Relaxed structures: I4/mcm Ta2Ni(101) on P63/mmc NbSe2(0001)

3 cells of Ta2Ni(101) on 7 of NbSe2(0001), with [010] along [1-100]; the film is strained by +3.2% and −2.6% in the plane and +0.1% along its normal. The learned potential PET-MAD placed the film on the substrate, for up to three pairs of terminations. DFT then relaxed up to 6 Å on each side of the interface, with the rest of the substrate held and the rest of the film rigid, and the same atoms of each slab alone.

The interface (14 Nb, 21 Ni, 28 Se and 42 Ta atoms), relaxed in r2SCAN+rVV10:
105
Lattice="0 6.0043 0 -12.1331 -3.0021 0 0 0 38.4" pbc="T T F"
Se -8.675 -1 7.581
Se -5.209 -1 7.581
Se -10.409 2.002 7.581
Se -6.942 2.002 7.581
Se -3.475 2.002 7.581
Se -0.009 2.002 7.581
Se -1.742 5.004 7.581
Nb -10.405 0.002 9.248
Nb -6.939 0.002 9.248
Nb -3.472 0.002 9.248
Nb -0.006 0.002 9.248
Nb -8.672 3.004 9.248
Nb -5.206 3.004 9.248
Nb -1.739 3.004 9.248
Se -8.672 -0.996 10.898
Se -5.206 -0.995 10.898
Se -10.406 2.007 10.898
Se -6.939 2.007 10.898
Se -3.472 2.007 10.898
Se -0.006 2.007 10.898
Se -1.739 5.009 10.898
Se -10.408 -2.025 13.9
Se -12.112 1.01 13.897
Se -8.624 0.987 13.857
Se -5.199 1.041 13.937
Se -1.692 1.005 13.873
Se -6.848 4.022 13.908
Se -3.419 4.019 13.876
Nb -10.373 0.004 15.501
Nb -3.418 0.032 15.51
Nb -8.612 3.011 15.475
Nb -1.7 2.994 15.526
Nb -6.931 -0.012 15.584
Nb -5.109 3.055 15.574
Nb -0.024 5.98 15.585
Se -8.701 1.1 17.133
Se -10.353 -2.016 17.177
Se -5.141 1.015 17.235
Se -3.303 4.129 17.214
Se -12.081 0.926 17.308
Se -1.78 1.023 17.272
Se -6.904 3.926 17.333
Ta -0.116 0.005 19.004
Ta -7.968 -0.303 19.069
Ta -4.713 3.094 19.05
Ni -1.895 3.812 19.16
Ni -9.915 -2.028 19.41
Ni -5.811 0.83 19.419
Ta -3.366 -0.079 19.615
Ta -11.519 -0.018 19.788
Ta -7.478 2.89 19.803
Ta -1.8 1.798 20.919
Ta -5.842 -1.22 21.013
Ta -9.927 1.823 20.956
Ni -3.38 3.837 21.145
Ni -7.43 0.827 21.223
Ni -11.461 -2.133 21.251
Ta -0.938 4.819 21.439
Ta -9 -1.202 21.607
Ta -4.921 1.795 21.587
Ta -3.296 -0.108 22.733
Ta -11.437 -0.048 22.757
Ta -7.367 2.891 22.792
Ni -8.946 0.868 23.134
Ni -0.849 0.866 23.116
Ni -4.863 3.86 23.142
Ta -6.49 -0.081 23.502
Ta -10.547 2.924 23.5
Ta -2.434 2.914 23.467
Ta -8.888 -1.198 24.682
Ta -4.844 1.804 24.682
Ta -0.799 4.806 24.682
Ni -10.456 0.841 25.03
Ni -2.367 0.841 25.03
Ni -6.411 3.843 25.03
Ta -12.032 -1.195 25.382
Ta -7.987 1.807 25.382
Ta -3.943 4.809 25.382
Ta -6.382 -0.108 26.561
Ta -10.426 2.894 26.561
Ta -2.337 2.894 26.561
Ni -12 0.851 26.925
Ni -3.911 0.851 26.925
Ni -7.956 3.853 26.925
Ta -9.518 -0.089 27.262
Ta -1.429 -0.089 27.262
Ta -5.473 2.913 27.262
Ta -11.936 -1.202 28.489
Ta -7.891 1.801 28.489
Ta -3.847 4.803 28.489
Ni -9.512 -2.152 28.79
Ni -5.467 0.85 28.79
Ni -1.423 3.852 28.79
Ta -7.041 -1.191 29.159
Ta -11.085 1.812 29.159
Ta -2.997 1.812 29.159
Ta -9.48 -0.071 30.239
Ta -1.392 -0.071 30.239
Ta -5.436 2.931 30.239
Ni -11.066 -2.091 30.728
Ni -7.022 0.911 30.728
Ni -2.978 3.913 30.728
Ta -4.62 -0.108 30.852
Ta -8.665 2.894 30.852
Ta -0.576 2.894 30.852

The strained slab of I4/mcm Ta2Ni(101) alone (21 Ni and 42 Ta atoms), relaxed in r2SCAN+rVV10:
63
Lattice="0 6.0043 0 -12.1331 -3.0021 0 0 0 25.6" pbc="T T F"
Ta -8.28 0.003 6.954
Ta -0.192 0.004 6.954
Ta -4.235 3.005 6.954
Ni -9.902 -2.057 7.067
Ni -5.858 0.945 7.067
Ni -1.813 3.947 7.067
Ta -11.499 -0.03 7.552
Ta -3.41 -0.03 7.552
Ta -7.454 2.972 7.552
Ta -5.851 -1.164 8.641
Ta -9.895 1.839 8.64
Ta -1.806 1.839 8.641
Ni -11.458 -2.119 9.02
Ni -7.414 0.882 9.02
Ni -3.37 3.885 9.02
Ta -9.011 -1.178 9.324
Ta -4.967 1.824 9.325
Ta -0.922 4.827 9.324
Ta -11.416 -0.054 10.554
Ta -3.328 -0.054 10.555
Ta -7.372 2.948 10.554
Ni -8.948 0.893 10.895
Ni -0.86 0.893 10.895
Ni -4.904 3.895 10.895
Ta -6.491 -0.073 11.254
Ta -10.536 2.929 11.254
Ta -2.447 2.929 11.254
Ta -8.904 -1.171 12.453
Ta -4.86 1.831 12.453
Ta -0.815 4.833 12.453
Ni -10.472 0.868 12.8
Ni -2.383 0.868 12.8
Ni -6.427 3.87 12.8
Ta -12.048 -1.168 13.152
Ta -8.003 1.834 13.152
Ta -3.959 4.836 13.152
Ta -6.398 -0.081 14.332
Ta -10.442 2.922 14.332
Ta -2.353 2.921 14.332
Ni -12.016 0.878 14.696
Ni -3.927 0.878 14.696
Ni -7.972 3.88 14.696
Ta -9.534 -0.062 15.032
Ta -1.445 -0.062 15.032
Ta -5.489 2.94 15.032
Ta -11.952 -1.175 16.26
Ta -7.907 1.828 16.26
Ta -3.863 4.83 16.26
Ni -9.528 -2.125 16.561
Ni -5.483 0.877 16.561
Ni -1.439 3.879 16.561
Ta -7.057 -1.164 16.93
Ta -11.101 1.839 16.93
Ta -3.013 1.839 16.93
Ta -9.496 -0.044 18.01
Ta -1.408 -0.044 18.01
Ta -5.452 2.958 18.01
Ni -11.082 -2.064 18.499
Ni -7.038 0.938 18.499
Ni -2.994 3.94 18.499
Ta -4.636 -0.081 18.622
Ta -8.681 2.921 18.622
Ta -0.592 2.921 18.622

The interface (14 Nb, 21 Ni, 28 Se and 42 Ta atoms), relaxed in r2SCAN+rVV10:
105
Lattice="0 6.0043 0 -12.1331 -3.0021 0 0 0 38.4" pbc="T T F"
Se -8.675 -1 7.299
Se -5.209 -1 7.299
Se -10.409 2.002 7.299
Se -6.942 2.002 7.299
Se -3.475 2.002 7.299
Se -0.009 2.002 7.299
Se -1.742 5.004 7.299
Nb -10.405 0.002 8.966
Nb -6.939 0.002 8.966
Nb -3.472 0.002 8.966
Nb -0.006 0.002 8.966
Nb -8.672 3.004 8.966
Nb -5.206 3.004 8.966
Nb -1.739 3.004 8.966
Se -8.672 -0.996 10.616
Se -5.206 -0.995 10.616
Se -10.406 2.007 10.616
Se -6.939 2.007 10.616
Se -3.472 2.007 10.616
Se -0.006 2.007 10.616
Se -1.739 5.009 10.616
Se -1.732 0.957 13.543
Se -10.338 -1.984 13.65
Se -12.122 0.942 13.577
Se -8.733 1.005 13.629
Se -5.163 0.988 13.613
Se -6.944 4.009 13.592
Se -3.522 4.002 13.603
Nb -6.955 0.078 15.2
Nb -12.109 2.962 15.174
Nb -1.786 2.966 15.172
Nb -10.431 0.006 15.345
Nb -3.416 -0.022 15.296
Nb -8.628 2.961 15.313
Nb -5.218 2.97 15.273
Se -1.578 1.034 16.831
Se -6.902 4.216 16.784
Se -0.196 4.046 16.89
Se -10.399 -2.107 16.979
Se -5.191 0.955 17.021
Se -3.489 3.909 16.998
Se -8.646 0.943 17.121
Ta -10.767 -0.079 18.596
Ta -3.006 -0.106 18.59
Ta -7.011 2.562 18.573
Ta -1.366 3.765 19.411
Ta -9.452 3.636 19.595
Ta -5.401 0.68 19.701
Ni -6.999 -1.345 19.901
Ni -11.071 1.806 19.962
Ni -2.962 1.841 19.959
Ta -8.534 0.729 20.099
Ta -0.508 0.806 20.101
Ta -4.553 3.767 20.131
Ta -11.03 -0.354 21.419
Ta -2.929 -0.352 21.429
Ta -6.98 2.62 21.447
Ni -0.499 4.734 21.73
Ni -8.575 -1.302 21.754
Ni -4.515 1.722 21.808
Ta -2.006 2.684 22.099
Ta -6.105 -0.382 22.181
Ta -10.14 2.642 22.181
Ta -8.515 0.736 23.32
Ta -0.436 0.76 23.296
Ta -4.452 3.752 23.32
Ni -10.093 -1.285 23.674
Ni -6.045 1.717 23.689
Ni -1.999 4.719 23.669
Ta -11.664 0.756 24.021
Ta -3.575 0.756 24.021
Ta -7.619 3.758 24.021
Ta -6.013 -0.332 25.225
Ta -10.057 2.67 25.225
Ta -1.968 2.67 25.225
Ni -11.625 -1.295 25.573
Ni -7.58 1.707 25.573
Ni -3.536 4.709 25.573
Ta -9.156 -0.329 25.925
Ta -5.112 2.673 25.925
Ta -1.068 5.675 25.925
Ta -11.587 0.771 27.097
Ta -3.498 0.771 27.097
Ta -7.542 3.773 27.097
Ni -9.133 1.715 27.467
Ni -1.045 1.715 27.467
Ni -5.089 4.717 27.467
Ta -10.701 -2.24 27.796
Ta -6.657 0.762 27.796
Ta -2.613 3.764 27.796
Ta -9.139 -0.29 29.118
Ta -5.095 2.712 29.118
Ta -1.05 5.714 29.118
Ni -6.617 -1.292 29.377
Ni -10.661 1.71 29.377
Ni -2.572 1.71 29.377
Ta -4.138 -0.313 29.613
Ta -8.183 2.689 29.613
Ta -0.094 2.689 29.613
Ta -10.665 -2.277 30.668
Ta -6.621 0.725 30.668
Ta -2.577 3.728 30.668
Ni -8.318 -1.367 31.157
Ni -4.274 1.635 31.157
Ni -0.23 4.637 31.157

The strained slab of I4/mcm Ta2Ni(101) alone (21 Ni and 42 Ta atoms), relaxed in r2SCAN+rVV10:
63
Lattice="0 6.0043 0 -12.1331 -3.0021 0 0 0 25.6" pbc="T T F"
Ta -11.112 -0.34 6.553
Ta -3.024 -0.341 6.553
Ta -7.068 2.662 6.553
Ta -9.568 -2.336 7.516
Ta -5.524 0.667 7.516
Ta -1.48 3.669 7.516
Ni -7.087 -1.295 7.738
Ni -11.131 1.707 7.738
Ni -3.042 1.707 7.738
Ta -8.623 0.726 7.977
Ta -0.535 0.726 7.977
Ta -4.579 3.728 7.977
Ta -11.066 -0.374 9.312
Ta -2.977 -0.374 9.312
Ta -7.021 2.629 9.312
Ni -8.6 -1.307 9.638
Ni -4.556 1.696 9.638
Ni -0.512 4.698 9.638
Ta -6.155 -0.374 10.029
Ta -10.199 2.628 10.029
Ta -2.111 2.628 10.029
Ta -8.56 0.741 11.194
Ta -0.471 0.741 11.194
Ta -4.515 3.743 11.194
Ni -10.124 -1.293 11.552
Ni -6.08 1.709 11.553
Ni -2.036 4.711 11.553
Ta -11.702 0.743 11.903
Ta -3.613 0.743 11.903
Ta -7.657 3.745 11.903
Ta -6.051 -0.345 13.108
Ta -10.095 2.657 13.108
Ta -2.006 2.657 13.108
Ni -11.663 -1.308 13.455
Ni -7.618 1.694 13.455
Ni -3.574 4.696 13.455
Ta -9.194 -0.343 13.807
Ta -5.15 2.66 13.807
Ta -1.106 5.662 13.807
Ta -11.625 0.758 14.98
Ta -3.536 0.758 14.98
Ta -7.58 3.76 14.98
Ni -9.171 1.702 15.35
Ni -1.083 1.702 15.35
Ni -5.127 4.704 15.35
Ta -10.739 -2.253 15.679
Ta -6.695 0.749 15.679
Ta -2.651 3.751 15.679
Ta -9.177 -0.304 17
Ta -5.133 2.698 17
Ta -1.088 5.7 17
Ni -6.655 -1.305 17.259
Ni -10.699 1.697 17.259
Ni -2.61 1.697 17.259
Ta -4.176 -0.326 17.496
Ta -8.221 2.676 17.496
Ta -0.132 2.676 17.496
Ta -10.704 -2.29 18.55
Ta -6.659 0.712 18.55
Ta -2.615 3.714 18.55
Ni -8.356 -1.381 19.04
Ni -4.312 1.622 19.04
Ni -0.268 4.624 19.04

The interface (14 Nb, 21 Ni, 28 Se and 42 Ta atoms), relaxed in r2SCAN+rVV10:
105
Lattice="0 6.0043 0 -12.1331 -3.0021 0 0 0 38.4" pbc="T T F"
Se -8.675 -1 7.356
Se -5.209 -1 7.356
Se -10.409 2.002 7.356
Se -6.942 2.002 7.356
Se -3.475 2.002 7.356
Se -0.009 2.002 7.356
Se -1.742 5.004 7.356
Nb -10.405 0.002 9.023
Nb -6.939 0.002 9.023
Nb -3.472 0.002 9.023
Nb -0.006 0.002 9.023
Nb -8.672 3.004 9.023
Nb -5.206 3.004 9.023
Nb -1.739 3.004 9.023
Se -8.672 -0.996 10.673
Se -5.206 -0.995 10.673
Se -10.406 2.007 10.673
Se -6.939 2.007 10.673
Se -3.472 2.007 10.673
Se -0.006 2.007 10.673
Se -1.739 5.009 10.673
Se -5.161 1.011 13.646
Se -1.693 0.989 13.641
Se -3.42 3.955 13.638
Se -10.408 -1.975 13.663
Se -12.106 1.018 13.687
Se -8.635 0.996 13.682
Se -6.864 3.993 13.67
Nb -12.119 -2.998 15.328
Nb -3.456 -0.054 15.264
Nb -10.43 -0.002 15.341
Nb -6.824 -0.006 15.312
Nb -5.111 2.983 15.328
Nb -1.681 3.006 15.319
Nb -8.67 3.065 15.284
Se -8.643 1.066 16.81
Se -1.801 0.952 16.873
Se -6.897 3.96 16.966
Se -3.329 4.043 17.03
Se -10.392 -1.941 17.086
Se -5.083 0.94 17.119
Se -0.006 3.989 17.222
Ni -4.901 3.048 18.313
Ni -0.207 0.234 18.37
Ni -8.488 0.076 18.749
Ta -1.966 2.479 18.903
Ta -9.951 2.232 18.998
Ta -6.051 -0.719 19.065
Ta -4.382 1.294 20.1
Ta -0.324 4.287 20.096
Ta -8.489 -1.826 20.282
Ni -1.938 0.32 20.261
Ni -6.025 3.252 20.429
Ni -10.066 0.225 20.469
Ta -11.622 -1.732 20.634
Ta -3.543 4.29 20.56
Ta -7.543 1.25 20.707
Ta -10.026 2.335 21.948
Ta -1.943 2.377 21.876
Ta -5.927 -0.648 21.951
Ni -3.462 0.302 22.24
Ni -11.606 0.295 22.292
Ni -7.506 3.299 22.347
Ta -1.036 5.382 22.616
Ta -9.132 -0.63 22.716
Ta -5.048 2.365 22.663
Ta -11.534 -1.755 23.823
Ta -7.464 1.249 23.835
Ta -3.417 4.26 23.806
Ni -5 0.291 24.188
Ni -9.045 3.294 24.188
Ni -0.956 3.294 24.188
Ta -10.621 1.257 24.54
Ta -2.532 1.257 24.54
Ta -6.576 4.259 24.54
Ta -9.011 -0.656 25.745
Ta -4.967 2.346 25.745
Ta -0.923 5.348 25.745
Ni -6.548 0.304 26.082
Ni -10.592 3.306 26.082
Ni -2.504 3.306 26.082
Ta -4.072 -0.656 26.425
Ta -8.116 2.346 26.425
Ta -0.027 2.346 26.425
Ta -10.552 1.247 27.612
Ta -2.463 1.247 27.612
Ta -6.507 4.249 27.612
Ni -12.128 -2.702 27.993
Ni -8.084 0.3 27.993
Ni -4.04 3.302 27.993
Ta -9.657 -1.769 28.297
Ta -5.613 1.234 28.297
Ta -1.569 4.236 28.297
Ta -12.128 -0.696 29.628
Ta -4.04 -0.696 29.628
Ta -8.084 2.307 29.628
Ni -9.628 0.298 29.884
Ni -1.539 0.298 29.884
Ni -5.584 3.3 29.884
Ta -7.134 -0.743 30.126
Ta -11.178 2.26 30.126
Ta -3.09 2.26 30.126
Ta -9.635 -1.755 31.089
Ta -5.591 1.247 31.089
Ta -1.546 4.249 31.089

The strained slab of I4/mcm Ta2Ni(101) alone (21 Ni and 42 Ta atoms), relaxed in r2SCAN+rVV10:
63
Lattice="0 6.0043 0 -12.1331 -3.0021 0 0 0 25.6" pbc="T T F"
Ni -8.38 0.229 6.529
Ni -0.29 0.23 6.529
Ni -4.335 3.231 6.529
Ta -5.978 -0.661 7.041
Ta -10.022 2.341 7.041
Ta -1.934 2.341 7.041
Ta -8.452 -1.71 8.089
Ta -4.408 1.292 8.089
Ta -0.363 4.294 8.088
Ni -10.071 0.272 8.307
Ni -1.983 0.273 8.307
Ni -6.027 3.275 8.307
Ta -11.59 -1.722 8.588
Ta -7.545 1.28 8.588
Ta -3.501 4.283 8.588
Ta -5.953 -0.648 9.888
Ta -9.997 2.354 9.888
Ta -1.909 2.354 9.888
Ni -11.573 0.31 10.238
Ni -3.484 0.31 10.238
Ni -7.529 3.312 10.238
Ta -9.138 -0.626 10.611
Ta -5.094 2.376 10.611
Ta -1.05 5.378 10.611
Ta -11.53 -1.755 11.77
Ta -7.485 1.247 11.77
Ta -3.441 4.249 11.77
Ni -5.011 0.287 12.136
Ni -9.055 3.289 12.136
Ni -0.967 3.289 12.136
Ta -10.631 1.252 12.489
Ta -2.543 1.252 12.489
Ta -6.587 4.254 12.489
Ta -9.022 -0.661 13.694
Ta -4.978 2.341 13.694
Ta -0.933 5.344 13.694
Ni -6.559 0.299 14.03
Ni -10.603 3.301 14.03
Ni -2.514 3.301 14.03
Ta -4.082 -0.661 14.373
Ta -8.127 2.341 14.373
Ta -0.038 2.341 14.373
Ta -10.562 1.242 15.56
Ta -2.474 1.242 15.56
Ta -6.518 4.244 15.56
Ni -8.095 0.295 15.941
Ni -0.006 0.295 15.941
Ni -4.05 3.297 15.941
Ta -9.668 -1.774 16.245
Ta -5.623 1.229 16.245
Ta -1.579 4.231 16.245
Ta -4.051 -0.701 17.576
Ta -8.095 2.302 17.576
Ta -0.006 2.302 17.576
Ni -9.639 0.293 17.832
Ni -1.55 0.293 17.832
Ni -5.594 3.295 17.832
Ta -7.145 -0.747 18.074
Ta -11.189 2.255 18.074
Ta -3.1 2.255 18.074
Ta -9.646 -1.76 19.038
Ta -5.601 1.242 19.038
Ta -1.557 4.244 19.038
